Relaxed structures: Fddd Sc2Se3(001) on I-42d CuInS2(110)

1 cell of Sc2Se3(001) on 1 of CuInS2(110), with [110] along [1-11]; the film is strained by +2.4% and +1.1% in the plane and −0.6% along its normal. The learned potential PET-MAD placed the film on the substrate, for up to three pairs of terminations. DFT then relaxed up to 6 Å on each side of the interface, with the rest of the substrate held and the rest of the film rigid, and the same atoms of each slab alone.

The interface (12 Cu, 12 In, 24 S, 16 Sc and 24 Se atoms), relaxed in r2SCAN+rVV10:
88
Lattice="6.7768 0 0 -2.3177 6.3681 0 0 0 57.6" pbc="T T F"
S 1.046 3.769 6.566
S 5.702 0.843 6.69
In 1.35 5.997 7.298
Cu -0.854 2.984 7.366
Cu 2.058 3.312 8.548
S 4.342 3.916 8.635
In 0.067 0.03 8.715
S 2.329 0.976 8.855
S 1.138 4.064 10.541
In 5.593 3.179 10.65
Cu 1.089 6.367 10.65
S 5.591 0.704 10.775
S 2.187 0.704 12.487
Cu 0 0 12.6
In 2.23 3.184 12.6
S 4.546 4.072 12.712
S 5.705 0.888 14.43
In 3.388 0 14.543
Cu -1.159 3.184 14.543
S 1.028 3.888 14.656
S 4.416 3.888 16.374
In 0 0 16.487
Cu 2.23 3.184 16.487
S 2.316 0.888 16.599
S 1.157 4.072 18.317
Cu 3.388 0 18.43
In -1.159 3.184 18.43
S 5.575 0.704 18.543
S 2.187 0.704 20.261
Cu 0 0 20.374
In 2.23 3.184 20.374
S 4.546 4.072 20.486
S 5.705 0.888 22.204
In 3.388 0 22.317
Cu -1.159 3.184 22.317
S 1.028 3.888 22.43
S 4.429 3.9 24.147
Cu 2.251 3.162 24.24
In 6.767 0.008 24.254
S 2.309 0.865 24.385
S 1.234 4.019 26.116
S 5.45 0.763 26.224
In -1.101 3.233 26.189
Cu 0.981 6.287 26.255
Cu 6.754 0.057 27.873
S 2.192 0.589 28.122
In 2.286 3.03 28.163
S 4.536 4.119 28.208
Se 5.804 0.768 30.145
Se 1.103 4.013 30.229
Sc -1.066 5.629 30.152
Se 2.365 0.772 32.031
Sc 0.085 2.302 32.046
Se 4.645 3.972 32.008
Sc 2.408 5.576 32.006
Se 5.821 0.709 33.921
Se 1.197 4.017 33.867
Sc -1.031 5.525 33.905
Se 2.403 0.686 35.847
Se 4.588 3.992 35.849
Sc 2.338 5.524 35.827
Se 5.753 0.725 37.717
Sc 3.49 2.341 37.685
Se 1.239 3.96 37.719
Sc -1.053 5.523 37.75
Se 2.449 0.745 39.587
Se 4.543 3.93 39.587
Sc 2.339 5.525 39.609
Sc 3.494 2.34 41.543
Se 5.703 0.746 41.565
Se 1.29 3.932 41.567
Se 2.397 0.776 43.436
Sc 0.104 2.34 43.402
Se 4.594 3.908 43.434
Sc 2.332 5.525 43.469
Se 5.748 0.807 45.304
Sc 3.496 2.339 45.326
Se 1.243 3.871 45.304
Sc 0.108 2.339 47.181
Se 2.341 0.815 47.276
Se 4.651 3.866 47.273
Se 5.758 0.702 49.071
Se 1.234 3.979 49.066
Sc 3.496 2.34 49.221
Sc -1.054 5.524 49.206
Sc 0.112 2.34 50.681
Se 2.202 0.861 51.051
Se 4.793 3.816 51.052

The strained slab of Fddd Sc2Se3(001) alone (16 Sc and 24 Se atoms), relaxed in r2SCAN+rVV10:
40
Lattice="6.7768 0 0 -2.3177 6.3681 0 0 0 34.56" pbc="T T F"
Se 5.952 0.634 6.807
Se 1.037 4.042 6.807
Sc -1.053 5.523 7.157
Sc 2.336 5.521 8.637
Sc 0.107 2.339 8.656
Se 2.384 0.781 8.786
Se 4.604 3.895 8.785
Se 5.803 0.676 10.579
Se 1.184 4 10.579
Sc -1.054 5.522 10.682
Se 2.401 0.686 12.549
Sc 2.336 5.524 12.529
Se 4.586 3.991 12.551
Se 5.75 0.725 14.419
Sc 3.487 2.341 14.387
Se 1.237 3.96 14.421
Sc -1.055 5.523 14.452
Se 2.446 0.745 16.289
Se 4.541 3.929 16.288
Sc 2.337 5.525 16.311
Sc 3.492 2.34 18.245
Se 5.701 0.745 18.267
Se 1.288 3.932 18.269
Se 2.394 0.776 20.138
Sc 0.102 2.339 20.104
Se 4.591 3.908 20.136
Sc 2.329 5.525 20.171
Se 5.745 0.807 22.006
Sc 3.494 2.339 22.028
Se 1.24 3.87 22.006
Sc 0.106 2.338 23.883
Se 2.339 0.815 23.978
Se 4.649 3.866 23.975
Se 5.755 0.702 25.773
Se 1.232 3.978 25.768
Sc 3.494 2.339 25.922
Sc -1.056 5.523 25.907
Sc 0.11 2.339 27.383
Se 2.199 0.86 27.753
Se 4.791 3.816 27.754
